Relaxed crystal structures

AgReO4 (I41/a), relaxed in PBE:
{"group": "I4_1/a", "origin": 2, "cell": {"a": 5.582, "c": 11.595}, "sites": [["Ag", "4b", 0, 0.25, 0.625], ["Re", "4a", 0, 0.25, 0.125], ["O", "16f", 0.1221, 0.0233, 0.211]]}

AgAlSi2O6 (C2/c), relaxed in PBE:
{"group": "C2/c", "cell": {"a": 9.665, "b": 8.786, "c": 5.348, "beta": 107.46}, "sites": [["Ag", "4e", 0, 0.2978, 0.25], ["Al", "4e", 0, 0.9019, 0.25], ["Si", "8f", 0.288, 0.092, 0.2162], ["O", "8f", 0.1091, 0.0691, 0.1203], ["O", "8f", 0.3588, 0.2597, 0.2733], ["O", "8f", 0.3479, 0.0038, -0.0039]]}

AgTaSiO5 (C2/c), relaxed in PBE:
{"group": "C2/c", "cell": {"a": 7.125, "b": 8.749, "c": 7.57, "beta": 117.06}, "sites": [["Ag", "4e", 0, 0.1738, 0.25], ["Ta", "4b", 0.5, 0, 0.5], ["Si", "4e", 0, 0.1769, 0.75], ["O", "4e", 0.5, 0.0639, 0.75], ["O", "8f", 0.1963, 0.0622, 0.8866], ["O", "8f", 0.4306, 0.2125, 0.3867]]}
